Relaxed point defects in IrAsS (P213)

Each is one defect in a periodic cell, named by the atoms that it adds and removes. Nearby atoms may have rearranged, and its site needn't be the most stable one. Unless it was free, the lattice is the bulk crystal's, which may come from another functional.

Ge in place of one As atom (As35GeIr36S36, charge -1), relaxed in r2SCAN+rVV10:
108
Lattice="0 -5.7941 -11.5883 -11.5883 0 5.7941 -5.7941 11.5883 0" pbc="T T T"
As -5.116 -0.678 -9.37
As -5.113 5.117 -9.369
S -3.553 -3.55 -9.344
S -3.55 2.243 -9.338
Ir -5.776 -2.918 -8.673
Ir -2.879 0.018 -8.709
Ir -5.775 2.876 -8.671
Ir -8.672 5.813 -8.713
S -6.449 -5.143 -8.034
As -8.012 -2.219 -8.012
As -2.214 -2.218 -8.013
S -6.451 0.651 -8.034
As -8.012 3.574 -8.017
S -6.449 6.444 -8.034
As -9.367 -5.114 -6.473
S -10.936 -2.244 -6.451
As -9.363 0.679 -6.468
As -3.576 0.677 -6.47
S -10.934 3.555 -6.451
As -9.368 6.477 -6.473
S -5.141 -2.246 -6.448
S -5.139 3.553 -6.449
Ir -8.715 -2.877 -5.783
Ir -2.907 -2.874 -5.776
Ir -11.606 -0.021 -5.81
Ir -5.816 -0.02 -5.812
Ir -14.502 2.919 -5.766
Ir -8.712 2.93 -5.777
Ir -2.915 2.915 -5.773
Ir -11.609 5.779 -5.812
Ir -5.81 5.778 -5.813
As -12.268 -3.575 -5.112
As -6.481 -3.568 -5.1
S -13.83 -0.659 -5.134
S -8.041 -0.658 -5.125
S -2.243 -0.657 -5.139
As -12.263 2.222 -5.11
As -6.477 2.221 -5.113
S -13.832 5.139 -5.137
S -8.036 5.144 -5.14
As -6.463 8.022 -5.115
S -9.35 -3.556 -3.556
As -10.894 -0.684 -3.572
As -5.121 -0.687 -3.573
S -9.351 2.272 -3.562
As -10.911 5.128 -3.57
As -5.111 5.117 -3.575
S -9.318 8.031 -3.558
S -3.552 2.241 -3.549
Ir -11.577 -2.922 -2.88
Ir -8.672 0.035 -2.924
Ir -2.879 0.019 -2.918
Ir -11.568 2.886 -2.876
Ir -5.774 2.876 -2.876
Ir -14.467 5.806 -2.919
Ir -8.661 5.818 -2.917
Ir -11.553 8.666 -2.878
Ir -5.769 8.671 -2.866
Ge -7.998 -2.205 -2.206
S -6.46 0.65 -2.244
S -12.239 0.651 -2.244
As -13.804 3.578 -2.214
As -8.017 3.578 -2.225
S -6.445 6.448 -2.238
S -12.247 6.465 -2.241
As -8.009 9.366 -2.226
S -10.916 -2.245 -0.661
As -9.364 0.673 -0.691
As -3.578 0.677 -0.682
S -5.143 3.55 -0.656
S -10.935 3.553 -0.658
As -15.158 6.489 -0.684
As -9.369 6.477 -0.683
As -3.571 6.471 -0.671
S -10.938 9.342 -0.668
S -5.137 9.345 -0.651
Ir -11.606 -0.021 -0.021
Ir -5.816 -0.021 -0.022
Ir -8.712 2.916 0.017
Ir -2.917 2.915 0.02
Ir -11.608 5.778 -0.02
Ir -5.814 5.774 -0.019
Ir -14.509 8.712 0.037
Ir -8.711 8.714 0.018
Ir -5.812 11.568 -0.018
S -8.041 -0.666 0.651
As -12.265 2.218 0.678
As -6.478 2.217 0.679
S -13.835 5.141 0.656
S -8.041 5.14 0.653
As -12.278 8.02 0.676
As -6.474 8.015 0.681
S -8.039 10.934 0.652
As -10.905 -0.681 2.217
S -9.344 2.243 2.24
As -10.911 5.119 2.216
S -9.348 8.039 2.241
As -10.911 10.909 2.214
S -15.145 8.03 2.274
Ir -8.67 0.019 2.876
Ir -11.568 2.876 2.915
Ir -14.463 5.812 2.887
Ir -8.673 5.815 2.876
Ir -11.568 8.669 2.917
S -12.24 0.65 3.554
As -13.805 3.572 3.575
S -12.241 6.446 3.557
As -13.808 9.365 3.58

Ge in place of one As atom (As35GeIr36S36, charge +1), loosely relaxed in r2SCAN+rVV10:
108
Lattice="0 -5.7941 -11.5883 -11.5883 0 5.7941 -5.7941 11.5883 0" pbc="T T T"
As -5.117 -0.672 -9.371
As -5.115 5.121 -9.37
S -3.552 -3.549 -9.343
S -3.555 2.244 -9.346
Ir -5.773 -2.915 -8.674
Ir -2.877 0.025 -8.713
Ir -5.772 2.876 -8.664
Ir -8.673 5.816 -8.713
S -6.45 -5.137 -8.04
As -8.006 -2.221 -8.017
As -2.207 -2.22 -8.024
S -6.453 0.653 -8.034
As -8.018 3.58 -8.009
S -6.453 6.446 -8.035
As -9.37 -5.115 -6.475
S -10.935 -2.247 -6.454
S -5.135 -2.239 -6.455
As -9.369 0.662 -6.467
As -3.572 0.684 -6.474
As -9.372 6.47 -6.473
S -10.936 3.544 -6.448
S -5.144 3.556 -6.446
Ir -8.713 -2.878 -5.786
Ir -2.918 -2.873 -5.779
Ir -11.612 -0.027 -5.811
Ir -5.809 -0.019 -5.814
Ir -14.512 2.92 -5.771
Ir -8.71 2.905 -5.758
Ir -2.918 2.924 -5.772
Ir -11.61 5.767 -5.818
Ir -5.815 5.777 -5.814
As -12.268 -3.578 -5.121
As -6.47 -3.573 -5.126
S -13.835 -0.659 -5.139
S -8.028 -0.67 -5.133
S -2.243 -0.653 -5.142
As -12.273 2.213 -5.114
As -6.466 2.216 -5.113
S -13.836 5.141 -5.139
S -8.035 5.134 -5.142
As -6.471 8.018 -5.12
S -9.357 -3.561 -3.567
As -10.89 -0.677 -3.577
As -5.109 -0.666 -3.585
As -10.91 5.124 -3.575
As -5.114 5.12 -3.578
S -9.321 8.021 -3.553
S -3.553 2.244 -3.548
S -9.373 2.254 -3.543
Ir -11.574 -2.925 -2.884
Ir -2.871 0.024 -2.923
Ir -8.664 0.054 -2.935
Ir -11.566 2.868 -2.873
Ir -5.773 2.88 -2.872
Ir -14.466 5.811 -2.918
Ir -8.664 5.816 -2.921
Ir -11.541 8.683 -2.899
Ir -5.773 8.673 -2.876
Ge -7.975 -2.304 -2.188
S -12.244 0.645 -2.241
S -6.46 0.654 -2.247
As -13.8 3.579 -2.225
As -8.01 3.579 -2.208
S -6.448 6.444 -2.239
S -12.24 6.461 -2.248
As -8.012 9.368 -2.214
S -10.938 -2.234 -0.66
As -9.363 0.69 -0.683
As -3.573 0.68 -0.681
S -10.936 3.559 -0.65
S -5.139 3.558 -0.653
As -15.167 6.489 -0.679
As -9.369 6.478 -0.675
As -3.576 6.471 -0.675
S -5.143 9.349 -0.652
S -10.939 9.355 -0.667
Ir -11.612 -0.015 -0.026
Ir -5.814 -0.02 -0.025
Ir -8.709 2.924 0.023
Ir -2.917 2.919 0.019
Ir -11.615 5.783 -0.021
Ir -5.817 5.776 -0.018
Ir -14.535 8.735 0.032
Ir -8.708 8.719 0.029
Ir -5.814 11.567 -0.02
S -8.041 -0.646 0.649
As -12.27 2.223 0.677
As -6.472 2.222 0.676
S -13.837 5.148 0.654
S -8.04 5.142 0.656
As -12.281 8.027 0.673
As -6.471 8.014 0.681
S -8.037 10.938 0.655
As -10.904 -0.676 2.213
S -9.346 2.244 2.242
As -10.908 5.116 2.218
As -10.913 10.912 2.221
S -15.137 8.025 2.267
S -9.352 8.038 2.251
Ir -8.67 0.024 2.871
Ir -11.565 2.873 2.914
Ir -14.465 5.814 2.882
Ir -8.673 5.814 2.876
Ir -11.569 8.668 2.915
S -12.237 0.649 3.552
As -13.799 3.571 3.57
S -12.241 6.444 3.552
As -13.802 9.37 3.575

Ge in place of one As atom (As35GeIr36S36, atomic moments summing to 0.8 μB), relaxed in r2SCAN+rVV10:
108
Lattice="0 -5.7941 -11.5883 -11.5883 0 5.7941 -5.7941 11.5883 0" pbc="T T T"
As -5.117 -0.675 -9.371
As -5.115 5.121 -9.37
S -3.555 -3.55 -9.344
S -3.553 2.245 -9.342
Ir -5.776 -2.916 -8.673
Ir -2.879 0.023 -8.712
Ir -5.775 2.877 -8.669
Ir -8.673 5.815 -8.712
S -6.449 -5.141 -8.036
As -8.009 -2.218 -8.014
As -2.216 -2.219 -8.016
S -6.452 0.652 -8.034
As -8.015 3.576 -8.013
S -6.453 6.448 -8.035
As -9.37 -5.114 -6.476
S -10.936 -2.245 -6.452
S -5.138 -2.244 -6.453
As -9.368 0.671 -6.469
As -3.576 0.68 -6.473
S -10.937 3.549 -6.45
As -9.37 6.473 -6.472
S -5.143 3.553 -6.449
Ir -8.716 -2.876 -5.784
Ir -2.911 -2.875 -5.777
Ir -11.609 -0.024 -5.811
Ir -5.814 -0.02 -5.812
Ir -14.507 2.919 -5.77
Ir -8.714 2.917 -5.768
Ir -2.918 2.921 -5.772
Ir -11.61 5.773 -5.815
Ir -5.813 5.777 -5.815
As -12.269 -3.576 -5.114
As -6.476 -3.571 -5.115
S -13.834 -0.658 -5.138
S -8.038 -0.661 -5.126
S -2.246 -0.655 -5.14
As -12.269 2.216 -5.114
As -6.473 2.218 -5.113
S -13.834 5.14 -5.14
S -8.035 5.139 -5.141
As -6.468 8.02 -5.117
S -9.356 -3.558 -3.563
As -10.902 -0.677 -3.575
As -5.116 -0.678 -3.58
S -9.362 2.258 -3.556
As -10.908 5.123 -3.575
As -5.113 5.117 -3.578
S -9.318 8.027 -3.555
S -3.555 2.242 -3.548
Ir -11.577 -2.921 -2.879
Ir -8.68 0.045 -2.918
Ir -2.877 0.021 -2.921
Ir -11.567 2.874 -2.875
Ir -5.775 2.875 -2.875
Ir -14.465 5.809 -2.919
Ir -8.663 5.814 -2.918
Ir -11.545 8.668 -2.89
Ir -5.768 8.673 -2.875
Ge -7.967 -2.272 -2.211
S -6.462 0.646 -2.242
S -12.248 0.65 -2.239
As -13.805 3.581 -2.219
As -8.011 3.575 -2.215
S -6.446 6.445 -2.241
S -12.241 6.456 -2.244
As -8.007 9.365 -2.218
S -10.933 -2.234 -0.661
As -9.372 0.688 -0.681
As -3.577 0.677 -0.68
S -10.937 3.556 -0.654
S -5.142 3.552 -0.656
As -15.166 6.491 -0.682
As -9.369 6.477 -0.68
As -3.574 6.47 -0.675
S -10.936 9.348 -0.668
S -5.139 9.348 -0.654
Ir -11.613 -0.015 -0.022
Ir -5.817 -0.02 -0.023
Ir -8.713 2.924 0.021
Ir -2.918 2.916 0.019
Ir -11.612 5.781 -0.021
Ir -5.816 5.775 -0.019
Ir -14.527 8.736 0.031
Ir -8.71 8.716 0.022
Ir -5.813 11.568 -0.019
S -8.044 -0.647 0.65
As -12.27 2.223 0.68
As -6.477 2.22 0.679
S -13.836 5.147 0.652
S -8.041 5.143 0.656
As -12.279 8.027 0.674
As -6.473 8.015 0.68
S -8.038 10.935 0.655
As -10.907 -0.674 2.215
S -9.347 2.247 2.242
As -10.91 5.119 2.216
S -9.35 8.039 2.244
As -10.911 10.912 2.216
S -15.137 8.025 2.266
Ir -8.67 0.024 2.873
Ir -11.569 2.876 2.917
Ir -14.463 5.814 2.879
Ir -8.674 5.815 2.878
Ir -11.569 8.67 2.915
S -12.242 0.651 3.554
As -13.806 3.572 3.574
S -12.242 6.445 3.555
As -13.804 9.37 3.575
